Relaxed structures from a DFT study of interstitial H in amorphous In-Ga-Zn oxide (In:Ga:Zn = 1:2:1)

They can include metastable forms and reference structures, such as a clean host or a free molecule. Learned potentials proposed many of the starting structures, and made any amorphous part.

A periodic cell (Ga36HIn18O99Zn18, charge +1), relaxed in r2SCAN:
172
Lattice="12.8828 0 0 0 12.8828 0 0 0 12.8828" pbc="T T T"
O 11.254 0.116 0.087
O 3.691 5.649 0.307
O 3.316 2.678 0.554
Ga 1.189 9.255 0.579
O 12.686 5.273 0.806
O 9.455 6.731 0.838
Zn 4.813 1.384 0.895
In 1.708 6.32 0.923
Ga 4.598 7.281 0.867
O 10.404 9.99 0.943
O 6.374 6.656 1.06
In 11.05 8.043 1.174
Ga 9.359 3.868 1.289
O 8.823 2.057 1.363
Ga 6.185 4.804 1.437
In 8.423 10.431 1.372
Ga 2.345 12.038 1.398
Zn 12.264 1.028 1.509
O 2.349 10.227 1.602
Ga 5.18 11.083 1.622
O 0.27 8.127 1.737
O 4.066 12.552 1.834
O 3.134 7.507 1.962
O 6.875 11.695 2.036
O 7.873 4.627 2.129
O 1.075 0.165 2.244
Zn 3.286 3.848 2.306
Zn 8.155 6.803 2.316
O 5.133 9.426 2.36
O 5.89 1.799 2.458
Ga 12.506 4.466 2.523
O 10.625 3.963 2.625
O 1.684 4.948 2.619
O 7.88 8.753 2.72
Ga 7.68 1.684 2.769
O 12.795 2.604 2.793
O 4.958 4.779 2.834
H 7.122 12.087 2.925
Zn 3.277 9.094 2.97
O 11.128 0.328 3.281
O 11.035 8.047 3.312
O 9.546 10.794 3.329
Ga 1.413 1.708 3.401
Ga 12.777 8.596 3.527
O 3.054 2.402 3.561
Ga 6.335 8.974 3.789
O 7.935 0.164 3.871
Zn 12.768 12.167 3.862
Zn 4.66 1.354 3.959
In 10.725 2.312 3.999
O 12.352 5.461 4.1
O 8.824 6.44 4.072
O 0.179 10.319 4.075
O 8.504 2.655 4.177
Zn 8.273 4.54 4.275
In 9.425 9.005 4.327
Ga 9.657 12.305 4.288
Ga 5.122 5.706 4.42
O 5.295 7.551 4.405
In 1.523 5.766 4.558
Zn 10.709 6.164 4.737
O 1.105 7.811 4.687
O 0.756 0.799 4.842
O 3.301 9.647 4.804
O 5.956 10.602 4.77
O 3.634 12.742 4.863
O 6.621 5.119 5.367
O 3.5 5.866 5.403
O 7.586 8.745 5.415
Ga 4.286 11.108 5.391
O 9.937 0.725 5.65
O 5.608 1.831 5.694
In 7.767 1.175 5.798
O 1.413 4.027 5.772
In 1.35 9.648 5.809
O 11.331 2.923 5.881
Ga 2.097 0.268 5.976
O 10.209 7.798 5.951
O 9.067 11.075 6.019
O 9.412 5.02 6.095
In 8.101 6.745 6.106
In 4.011 7.874 6.118
Ga 7.25 10.622 6.127
O 1.302 11.62 6.514
Zn 6.348 3.565 6.615
Ga 12.857 3.539 6.759
O 6.689 12.467 6.752
In 3.067 3.555 6.894
Ga 4.846 0.613 6.989
Ga 11.259 1.205 6.995
O 3.069 1.428 7.062
O 12.553 9.412 7.074
O 4.248 11.565 7.206
O 7.897 2.641 7.301
O 2.817 9.081 7.32
O 0.186 1.776 7.43
Ga 10.011 3.919 7.417
Ga 10.982 8.541 7.409
O 4.838 4.085 7.614
O 5.357 7.246 7.563
O 11.302 12.326 7.638
O 11.863 4.742 7.753
O 6.825 9.991 7.817
Ga 9.672 11.453 7.754
O 10.339 2.233 8.234
O 8.021 7.131 8.183
In 0.033 11.168 8.16
Ga 6.595 8.309 8.421
O 10.111 9.809 8.488
O 1.869 3.853 8.63
Ga 3.259 10.4 8.612
Zn 5.171 5.603 8.689
O 5.371 0.88 8.805
In 6.235 11.754 8.828
O 11.115 7.407 8.88
O 8.595 12.451 8.929
O 9.371 4.476 9.131
In 8.525 1.707 9.153
Ga 12.094 5.898 9.155
O 1.835 11.461 9.153
In 1.078 1.851 9.28
Ga 8.294 5.89 9.532
O 0.942 6.518 9.578
Ga 2.236 5.17 9.859
O 6.644 5.186 9.937
O 4.49 11.045 9.857
O 3.799 6.139 9.994
O 2.878 8.923 10.004
O 5.968 8.405 10.14
O 0.073 9.567 10.08
O 12.822 0.108 10.249
Ga 4.49 1.593 10.251
O 12.398 2.775 10.391
Ga 1.249 8.176 10.401
In 10.924 8.931 10.372
O 2.665 1.373 10.48
Zn 10.421 3.508 10.491
O 4.568 3.409 10.616
Ga 4.224 7.832 10.592
O 7.33 2.192 10.726
O 7.01 11.101 10.654
O 11.575 5.242 10.801
Zn 8.872 11.529 10.764
O 10.04 1.614 11.036
Ga 6.408 3.707 10.995
In 0.995 11.4 11.032
O 8.822 6.713 11.071
O 10.598 10.855 11.064
Ga 11.841 1.175 11.376
O 1.991 4.425 11.539
Zn 3.99 11.887 11.489
Ga 6.162 9.653 11.628
O 5.07 0.731 11.863
In 12.873 4.008 12.045
Ga 10.308 6.064 12.021
O 11.321 7.685 12.004
Zn 6.657 12.53 12.095
Ga 3.818 4.07 12.235
Zn 2.064 1.539 12.35
O 1.549 7.901 12.251
O 4.718 8.363 12.284
O 2.328 12.369 12.428
O 9.999 4.244 12.507
Zn 7.796 7.36 12.597
Zn 9.281 1.018 12.716
O 7.624 9.236 12.668
O 5.317 11.014 12.673
O 8.442 12.186 12.677
O 0.191 1.983 12.769
O 5.825 3.916 12.779
O 0.14 10.625 12.782
Ga 11.227 11.171 12.76

A periodic cell (Ga36HIn18O99Zn18, charge +1), relaxed in HSE06:
172
Lattice="12.8828 0 0 0 12.8828 0 0 0 12.8828" pbc="T T T"
O 11.252 0.122 0.099
O 3.664 5.631 0.308
O 3.313 2.671 0.546
Ga 1.168 9.259 0.573
O 12.72 5.256 0.819
O 9.454 6.754 0.846
Ga 4.588 7.244 0.837
Zn 4.803 1.381 0.892
In 1.706 6.33 0.947
O 10.398 10.014 0.963
O 6.364 6.649 1.06
In 11.033 8.071 1.171
Ga 9.365 3.862 1.304
O 8.814 2.061 1.368
Ga 6.194 4.802 1.434
In 8.42 10.421 1.38
Ga 2.341 12.028 1.374
Zn 12.276 1.039 1.509
O 2.328 10.226 1.596
Ga 5.193 11.095 1.612
O 0.248 8.139 1.732
O 4.06 12.543 1.793
O 3.147 7.51 1.944
O 6.891 11.697 2.03
O 7.88 4.632 2.128
O 1.081 0.16 2.23
Zn 3.291 3.858 2.314
Zn 8.17 6.796 2.332
O 5.897 1.788 2.45
O 5.143 9.466 2.386
Ga 12.522 4.457 2.534
O 10.643 3.936 2.623
O 1.695 4.963 2.638
O 7.886 8.75 2.73
Ga 7.68 1.688 2.778
O 12.815 2.599 2.793
O 4.971 4.785 2.832
Zn 3.291 9.104 2.947
H 7.136 12.093 2.912
O 11.128 0.335 3.305
O 11.025 8.062 3.304
Ga 1.425 1.693 3.389
O 9.534 10.796 3.352
O 3.057 2.394 3.545
Ga 12.764 8.603 3.521
Ga 6.347 8.983 3.796
O 7.936 0.17 3.875
Zn 12.778 12.168 3.858
Zn 4.664 1.353 3.957
In 10.721 2.311 4.007
O 12.36 5.453 4.104
O 8.838 6.426 4.087
O 0.176 10.315 4.08
O 8.512 2.653 4.178
Zn 8.264 4.534 4.296
In 9.431 9.008 4.331
Ga 9.654 12.314 4.293
Ga 5.128 5.721 4.415
O 5.333 7.559 4.418
In 1.523 5.775 4.568
Zn 10.722 6.172 4.742
O 1.077 7.808 4.682
O 0.788 0.788 4.835
O 3.312 9.627 4.798
O 5.976 10.588 4.797
O 3.641 12.701 4.807
O 6.619 5.123 5.368
O 3.498 5.923 5.361
O 7.618 8.743 5.426
Ga 4.297 11.09 5.38
O 9.928 0.73 5.66
O 5.618 1.797 5.686
In 7.769 1.16 5.807
O 1.425 4.069 5.815
In 1.362 9.628 5.792
Ga 2.142 0.234 5.933
O 11.352 2.918 5.869
O 10.23 7.81 5.952
O 9.073 11.089 6.039
O 9.415 5.019 6.12
In 8.127 6.748 6.107
In 4.023 7.878 6.108
Ga 7.268 10.617 6.145
O 1.333 11.601 6.481
Zn 6.323 3.548 6.598
Ga 12.856 3.549 6.758
O 6.699 12.459 6.776
In 3.039 3.502 6.932
Ga 4.869 0.597 6.994
Ga 11.252 1.229 6.995
O 3.092 1.403 7.018
O 12.574 9.419 7.07
O 4.245 11.572 7.182
O 7.841 2.599 7.312
O 2.828 9.087 7.301
Ga 11.002 8.552 7.409
O 0.175 1.803 7.454
Ga 10.041 3.959 7.453
O 4.805 4.109 7.561
O 5.335 7.264 7.575
O 11.319 12.347 7.633
O 11.869 4.75 7.767
O 6.825 9.986 7.823
Ga 9.69 11.469 7.761
In 0.051 11.189 8.096
O 10.312 2.252 8.216
O 8.007 7.117 8.177
Ga 6.592 8.304 8.417
O 10.145 9.825 8.485
Ga 3.239 10.393 8.603
O 1.866 3.839 8.652
Zn 5.155 5.6 8.669
O 5.355 0.859 8.814
In 6.216 11.735 8.827
O 11.134 7.424 8.883
O 8.62 12.462 8.938
In 8.514 1.709 9.138
O 1.804 11.439 9.145
O 9.377 4.494 9.15
Ga 12.09 5.905 9.176
In 1.034 1.874 9.31
Ga 8.272 5.886 9.536
O 0.942 6.51 9.594
O 4.468 11.045 9.835
Ga 2.235 5.166 9.864
O 6.63 5.166 9.91
O 3.795 6.131 9.992
O 2.883 8.901 9.99
O 5.974 8.405 10.135
O 0.09 9.552 10.104
O 12.817 0.137 10.275
Ga 4.47 1.578 10.251
O 12.375 2.8 10.412
Ga 1.262 8.167 10.415
In 10.957 8.949 10.365
O 2.645 1.376 10.462
Zn 10.387 3.527 10.546
O 4.564 3.388 10.621
Ga 4.234 7.825 10.573
O 7.002 11.09 10.639
O 7.348 2.213 10.713
O 11.574 5.263 10.824
Zn 8.871 11.54 10.759
Ga 6.396 3.703 10.986
In 0.956 11.404 11.015
O 10.037 1.626 11.054
O 8.787 6.681 11.087
O 10.59 10.844 11.079
Ga 11.829 1.195 11.396
O 1.99 4.403 11.527
Zn 3.986 11.87 11.486
Ga 6.171 9.641 11.626
O 5.063 0.718 11.852
In 12.879 4.023 12.048
Ga 10.29 6.081 12.026
O 11.28 7.709 12.008
Zn 6.648 12.508 12.076
Ga 3.81 4.057 12.234
Zn 2.056 1.532 12.336
O 1.541 7.899 12.265
O 4.731 8.334 12.268
O 2.311 12.347 12.403
O 9.999 4.266 12.53
Zn 7.786 7.361 12.611
Zn 9.273 1.014 12.726
O 7.619 9.239 12.68
O 5.315 10.995 12.665
O 8.434 12.187 12.664
O 0.187 1.997 12.764
O 5.821 3.938 12.768
O 0.126 10.628 12.772
Ga 11.217 11.182 12.765

A periodic cell (Ga36In18O99Zn18), relaxed in r2SCAN:
171
Lattice="12.8828 0 0 0 12.8828 0 0 0 12.8828" pbc="T T T"
O 11.317 0.139 0.076
O 3.635 5.583 0.345
O 3.336 2.641 0.568
Ga 1.121 9.259 0.586
O 12.694 5.239 0.817
Zn 4.842 1.338 0.916
O 9.434 6.734 0.868
Ga 4.591 7.166 0.869
O 10.333 9.995 0.922
In 1.684 6.34 0.985
O 6.376 6.612 1.12
In 11.002 8.076 1.194
Ga 9.328 3.781 1.32
O 8.768 1.979 1.357
Ga 2.35 12.014 1.405
Zn 12.288 1.027 1.517
Ga 6.202 4.746 1.478
In 8.38 10.513 1.453
O 2.277 10.21 1.63
Ga 5.255 11.152 1.603
O 6.882 11.979 1.565
O 0.246 8.101 1.754
O 4.049 12.553 1.841
O 3.173 7.49 1.992
O 7.885 4.6 2.156
O 1.081 0.145 2.264
Zn 3.276 3.82 2.309
Zn 8.128 6.809 2.342
O 5.174 9.545 2.435
O 5.875 1.814 2.491
Ga 12.496 4.426 2.53
O 10.623 3.895 2.626
O 1.682 4.935 2.641
Ga 7.644 1.438 2.748
O 12.811 2.577 2.806
O 4.946 4.755 2.845
O 7.881 8.778 2.762
Zn 3.318 9.128 2.927
O 11.127 0.307 3.292
O 11.012 8.031 3.328
O 9.616 10.764 3.349
Ga 1.419 1.677 3.43
Ga 12.755 8.572 3.546
O 3.046 2.404 3.606
Ga 6.341 8.984 3.833
Zn 12.76 12.145 3.859
O 7.945 0.064 3.96
Zn 4.646 1.316 3.964
In 10.697 2.271 4.033
O 8.486 2.574 4.141
O 12.335 5.437 4.094
O 8.8 6.399 4.081
O 0.158 10.294 4.096
Zn 8.249 4.468 4.258
Ga 9.665 12.271 4.322
Ga 5.115 5.69 4.423
O 5.311 7.533 4.4
In 9.421 8.998 4.37
In 1.507 5.742 4.576
Zn 10.687 6.128 4.73
O 1.067 7.779 4.715
O 3.29 9.615 4.796
O 5.948 10.577 4.842
O 3.572 12.696 4.796
O 0.748 0.771 4.868
O 6.612 5.081 5.365
O 3.495 5.867 5.401
Ga 4.261 11.097 5.37
O 7.587 8.725 5.458
O 9.975 0.695 5.685
O 5.585 1.78 5.718
In 7.772 1.15 5.793
O 1.414 4 5.777
In 1.346 9.62 5.812
O 11.344 2.913 5.902
Ga 2.104 0.221 5.98
O 10.211 7.756 5.964
O 9.079 11.042 6.041
O 9.403 4.979 6.092
In 8.087 6.704 6.106
In 4.021 7.872 6.103
Ga 7.247 10.636 6.17
O 1.293 11.585 6.532
Zn 6.346 3.519 6.607
Ga 12.876 3.509 6.791
O 6.706 12.455 6.812
In 3.081 3.493 6.865
Ga 4.871 0.572 7.042
Ga 11.278 1.176 7.022
O 3.075 1.378 7.077
O 12.553 9.37 7.089
O 4.213 11.574 7.175
O 7.891 2.604 7.305
O 2.827 9.068 7.323
Ga 10.038 3.902 7.417
Ga 10.98 8.497 7.425
O 0.197 1.747 7.456
O 5.385 7.244 7.54
O 4.837 4.067 7.59
O 11.311 12.297 7.685
O 11.881 4.726 7.77
Ga 9.685 11.416 7.773
O 6.861 9.996 7.865
O 10.343 2.217 8.24
O 8.037 7.116 8.185
In 0.037 11.122 8.179
Ga 6.617 8.302 8.42
O 10.11 9.765 8.497
O 1.884 3.811 8.6
Zn 5.195 5.59 8.644
Ga 3.265 10.393 8.606
O 5.416 0.864 8.844
O 11.118 7.371 8.904
In 6.289 11.747 8.912
O 8.601 12.423 8.944
O 9.398 4.481 9.128
In 8.533 1.69 9.157
Ga 12.094 5.863 9.191
O 1.828 11.418 9.184
In 1.134 1.812 9.295
Ga 8.311 5.884 9.54
O 0.95 6.471 9.611
Ga 2.257 5.121 9.831
O 4.494 11.054 9.821
O 6.65 5.185 9.912
O 3.813 6.095 9.949
O 2.905 8.88 10.009
O 5.974 8.401 10.13
O 0.096 9.512 10.089
O 12.856 0.111 10.256
Ga 4.566 1.543 10.325
O 12.449 2.776 10.383
Ga 1.282 8.138 10.424
In 10.95 8.892 10.396
O 2.727 1.33 10.5
Zn 10.425 3.508 10.508
O 4.6 3.371 10.633
Ga 4.25 7.776 10.568
O 7.39 2.238 10.743
Zn 8.889 11.478 10.738
O 11.563 5.218 10.842
O 7.006 11.082 10.755
O 10.083 1.629 11.016
Ga 6.428 3.725 11
O 10.654 10.838 11.002
O 8.81 6.683 11.102
In 0.956 11.369 11.061
Ga 11.881 1.187 11.379
O 2.029 4.356 11.497
Zn 3.989 11.878 11.473
Ga 6.133 9.605 11.671
O 5.156 0.66 11.914
In 0.036 4.002 12.043
O 11.309 7.653 12.04
Ga 10.287 6.034 12.076
Ga 3.824 4.026 12.245
O 1.537 7.894 12.283
O 4.761 8.198 12.272
Zn 2.087 1.503 12.36
O 2.306 12.339 12.433
Zn 6.735 12.372 12.378
O 9.953 4.217 12.542
Zn 7.791 7.368 12.629
O 8.696 12.135 12.59
Zn 9.287 1.046 12.67
O 7.579 9.229 12.745
O 5.119 10.852 12.654
Ga 11.118 11.207 12.743
O 0.23 1.995 12.777
O 5.831 3.94 12.78
O 0.056 10.601 12.787

A periodic cell (Ga36HIn18O99Zn18, net moment 1 μB), relaxed in r2SCAN:
172
Lattice="12.8828 0 0 0 12.8828 0 0 0 12.8828" pbc="T T T"
O 11.271 0.151 0.043
O 3.644 5.67 0.219
O 3.297 2.68 0.565
Ga 1.15 9.262 0.604
Zn 4.758 1.355 0.82
O 12.747 5.256 0.813
O 9.439 6.778 0.94
Ga 4.715 7.093 0.878
In 1.745 6.375 0.99
O 6.496 6.779 1.158
O 10.333 10.229 1.205
In 8.262 10.631 1.208
O 8.775 1.914 1.302
Ga 9.333 3.713 1.313
In 10.915 8.211 1.287
Ga 2.324 12.016 1.414
Zn 12.219 1.045 1.539
O 2.435 10.203 1.504
Ga 5.3 11.317 1.641
O 6.89 12.302 1.611
Ga 6.202 3.886 1.728
O 0.248 8.112 1.752
O 4.026 12.658 1.852
O 3.284 7.478 2.003
O 1.021 0.104 2.229
O 5.994 2.035 2.233
O 7.865 4.477 2.158
Zn 8.021 6.518 2.318
Zn 3.202 3.75 2.358
O 5.306 9.705 2.448
Ga 12.534 4.436 2.509
Ga 7.638 1.099 2.552
O 10.64 3.916 2.583
O 1.721 4.958 2.634
O 12.861 2.613 2.81
O 4.912 4.669 2.804
Zn 3.446 9.153 2.872
O 8.125 9.409 2.93
O 11.084 0.498 3.165
Ga 1.351 1.563 3.438
O 11.06 8.127 3.402
O 3.02 2.259 3.578
Ga 12.857 8.586 3.551
Ga 6.485 9.084 3.826
H 5.806 0.015 3.91
O 0.649 10.228 3.935
Zn 12.647 11.932 3.919
O 8.134 12.767 3.901
Zn 4.539 1.145 3.958
In 10.672 2.366 4.037
O 8.801 6.358 4.025
O 8.438 2.47 4.097
O 12.349 5.452 4.057
O 10.885 10.895 4.199
Ga 5.169 5.708 4.31
O 5.476 7.547 4.301
Ga 9.899 12.379 4.337
Zn 8.291 4.383 4.351
Zn 10.723 6.324 4.501
In 9.595 9.288 4.537
In 1.539 5.74 4.572
O 1.034 7.715 4.799
O 3.388 9.504 4.787
O 3.427 12.551 4.774
O 0.642 0.655 4.861
O 5.938 10.591 4.901
O 6.606 5.051 5.305
O 3.563 5.9 5.308
O 7.664 8.75 5.444
Ga 4.233 11.035 5.428
O 5.531 1.758 5.641
O 9.996 0.753 5.719
In 7.779 1.115 5.717
O 1.449 4.004 5.762
In 1.435 9.551 5.831
O 11.356 2.978 5.899
Ga 2.022 0.169 5.983
In 4.145 7.848 6.047
O 10.225 7.757 5.973
O 9.3 4.933 6.12
In 8.139 6.738 6.07
O 9.02 11.034 6.105
Ga 7.222 10.641 6.218
Zn 6.348 3.522 6.553
O 1.297 11.511 6.572
Ga 0.011 3.551 6.772
O 6.69 12.483 6.807
In 3.097 3.463 6.862
Ga 4.857 0.576 7.019
Ga 11.291 1.205 7.032
O 3.051 1.35 7.011
O 12.609 9.298 7.087
O 4.23 11.582 7.212
O 7.798 2.51 7.288
O 2.946 9.054 7.314
O 0.204 1.778 7.432
Ga 10.085 3.956 7.428
Ga 11.021 8.463 7.441
O 5.451 7.17 7.505
O 4.853 4.022 7.597
O 11.337 12.316 7.694
O 11.902 4.75 7.785
Ga 9.713 11.432 7.778
O 6.78 9.971 7.873
O 10.327 2.251 8.217
O 8.075 7.13 8.193
In 0.015 11.056 8.181
Ga 6.618 8.264 8.428
O 10.206 9.793 8.508
O 1.887 3.822 8.578
Zn 5.232 5.543 8.663
Ga 3.252 10.342 8.651
O 5.357 0.869 8.826
O 11.112 7.36 8.936
In 6.213 11.743 8.875
O 8.617 12.421 8.942
In 8.523 1.693 9.122
O 9.425 4.514 9.146
Ga 12.093 5.857 9.233
O 1.81 11.38 9.199
In 1.085 1.851 9.291
Ga 8.335 5.914 9.57
O 0.95 6.468 9.632
Ga 2.273 5.124 9.821
O 3.829 6.095 9.926
O 4.468 11.021 9.876
O 6.689 5.165 9.954
O 2.898 8.85 10.018
O 5.963 8.372 10.132
O 0.071 9.512 10.121
O 12.846 0.132 10.269
Ga 4.492 1.593 10.265
O 12.426 2.823 10.382
Ga 1.267 8.139 10.442
In 10.927 8.866 10.426
O 2.673 1.366 10.487
O 4.612 3.4 10.627
Zn 10.387 3.561 10.569
Ga 4.245 7.755 10.615
O 6.983 11.075 10.68
Zn 8.874 11.447 10.691
O 7.393 2.192 10.753
O 11.562 5.277 10.907
O 10.083 1.652 10.972
Ga 6.447 3.695 11.039
O 8.843 6.746 11.123
O 10.58 10.765 11.131
In 0.946 11.389 11.07
Ga 11.87 1.218 11.377
O 2.042 4.324 11.467
Zn 3.966 11.865 11.503
Ga 6.112 9.619 11.645
O 5.081 0.702 11.845
In 0.053 4.031 12.044
Ga 3.84 4.062 12.246
Ga 10.288 6.091 12.162
O 11.274 7.745 12.151
Zn 6.678 12.504 12.162
O 1.538 7.905 12.288
O 4.771 8.254 12.303
Zn 2.04 1.534 12.352
O 2.308 12.37 12.439
O 9.903 4.25 12.544
O 8.562 12.175 12.521
Zn 9.288 1.049 12.591
O 7.635 9.267 12.64
Zn 7.76 7.361 12.65
O 5.261 10.98 12.693
O 0.186 2.012 12.782
O 5.822 3.91 12.811
O 0.08 10.622 12.827
Ga 11.165 11.21 12.81

A periodic cell (Ga36HIn18O99Zn18, net moment 1 μB), relaxed in HSE06:
172
Lattice="12.8828 0 0 0 12.8828 0 0 0 12.8828" pbc="T T T"
O 11.262 0.147 0.057
O 3.645 5.649 0.23
O 3.288 2.669 0.56
Ga 1.137 9.262 0.599
Zn 4.745 1.35 0.819
O 12.783 5.247 0.822
O 9.442 6.795 0.945
Ga 4.719 7.079 0.866
In 1.759 6.373 0.994
O 6.494 6.779 1.175
O 10.318 10.23 1.192
In 8.255 10.624 1.199
O 8.772 1.907 1.312
Ga 9.338 3.701 1.323
In 10.907 8.226 1.277
Ga 2.318 12.007 1.39
Zn 12.22 1.051 1.546
O 2.414 10.2 1.504
Ga 5.303 11.315 1.624
O 6.9 12.283 1.628
Ga 6.203 3.87 1.732
O 0.225 8.127 1.745
O 4.021 12.638 1.815
O 3.29 7.483 1.98
O 7.864 4.46 2.15
O 1.026 0.102 2.21
O 5.99 2.016 2.254
Zn 8.038 6.485 2.318
Zn 3.205 3.764 2.362
Ga 7.636 1.086 2.547
Ga 12.553 4.433 2.512
O 5.313 9.725 2.46
O 10.659 3.899 2.574
O 1.732 4.979 2.647
O 0.001 2.616 2.799
O 4.926 4.662 2.811
Zn 3.461 9.154 2.857
O 8.13 9.431 2.935
O 11.086 0.525 3.192
Ga 1.36 1.555 3.416
O 11.054 8.15 3.391
Ga 12.851 8.596 3.541
O 3.015 2.264 3.56
Ga 6.499 9.092 3.828
O 0.637 10.227 3.946
Zn 12.647 11.935 3.926
H 5.872 12.756 3.889
O 8.131 12.794 3.917
Zn 4.562 1.196 3.973
In 10.661 2.383 4.042
O 8.821 6.338 4.035
O 8.463 2.484 4.121
O 12.358 5.45 4.053
O 10.868 10.916 4.188
Ga 5.177 5.721 4.307
O 5.498 7.558 4.306
Ga 9.898 12.402 4.344
Zn 8.287 4.387 4.39
Zn 10.747 6.36 4.471
In 9.599 9.308 4.534
In 1.542 5.754 4.576
O 0.686 0.643 4.847
O 1.019 7.719 4.785
O 3.405 9.503 4.784
O 3.496 12.549 4.758
O 5.966 10.586 4.913
O 6.6 5.057 5.305
O 3.562 5.948 5.27
O 7.694 8.744 5.443
Ga 4.259 11.024 5.429
O 5.577 1.727 5.627
O 9.985 0.748 5.744
In 7.793 1.125 5.735
O 1.449 4.065 5.817
In 1.452 9.539 5.813
Ga 2.078 0.149 5.937
O 11.358 2.972 5.891
O 10.251 7.781 5.97
In 4.155 7.85 6.038
In 8.19 6.754 6.074
O 9.037 11.027 6.115
O 9.277 4.933 6.166
Ga 7.244 10.644 6.23
Zn 6.327 3.518 6.543
O 1.353 11.501 6.543
Ga 12.871 3.572 6.768
O 6.713 12.477 6.824
In 3.058 3.437 6.91
Ga 4.881 0.572 7.004
Ga 11.285 1.233 7.037
O 3.079 1.345 6.964
O 12.634 9.314 7.081
O 4.253 11.583 7.204
O 7.765 2.497 7.307
O 2.951 9.056 7.296
Ga 11.048 8.481 7.44
O 0.193 1.816 7.451
Ga 10.073 3.979 7.472
O 5.415 7.185 7.524
O 4.819 4.041 7.557
O 11.364 12.335 7.678
O 11.887 4.757 7.801
Ga 9.74 11.45 7.774
O 6.78 9.96 7.867
In 0.041 11.086 8.114
O 10.306 2.265 8.217
O 8.053 7.115 8.194
Ga 6.608 8.258 8.419
O 10.244 9.813 8.501
O 1.884 3.813 8.618
Zn 5.21 5.536 8.655
Ga 3.224 10.315 8.655
O 5.332 0.847 8.826
O 11.133 7.382 8.935
In 6.16 11.714 8.854
O 8.66 12.432 8.94
In 8.512 1.683 9.114
O 9.42 4.528 9.177
O 1.782 11.357 9.193
In 1.041 1.877 9.316
Ga 12.081 5.864 9.25
Ga 8.302 5.907 9.58
O 0.942 6.459 9.651
Ga 2.265 5.125 9.843
O 6.668 5.143 9.948
O 3.822 6.085 9.938
O 4.436 11.004 9.867
O 2.895 8.819 10.005
O 5.959 8.375 10.122
O 0.088 9.5 10.146
O 12.838 0.154 10.291
Ga 4.465 1.578 10.258
O 12.404 2.841 10.404
In 10.959 8.888 10.417
O 2.647 1.372 10.471
Ga 1.27 8.125 10.458
O 4.602 3.378 10.638
Zn 10.358 3.57 10.61
Ga 4.252 7.746 10.604
O 6.967 11.075 10.645
O 7.396 2.195 10.737
Zn 8.867 11.455 10.676
O 11.558 5.292 10.926
O 10.078 1.659 10.995
Ga 6.432 3.678 11.037
O 8.803 6.713 11.141
O 10.567 10.759 11.139
In 0.908 11.391 11.053
Ga 11.856 1.23 11.397
O 2.031 4.324 11.483
Zn 3.957 11.851 11.506
Ga 6.116 9.614 11.628
O 5.063 0.692 11.834
In 0.048 4.04 12.052
O 11.234 7.762 12.143
Zn 6.66 12.487 12.12
Ga 10.267 6.102 12.16
Zn 2.025 1.525 12.342
Ga 3.833 4.045 12.251
O 1.537 7.898 12.302
O 4.786 8.231 12.289
O 2.286 12.348 12.415
O 8.535 12.168 12.509
Zn 9.287 1.025 12.606
O 9.909 4.261 12.566
O 7.625 9.275 12.635
Zn 7.75 7.369 12.667
O 5.268 10.968 12.679
O 0.173 2.019 12.779
O 5.819 3.881 12.817
O 0.07 10.619 12.814
Ga 11.16 11.209 12.808
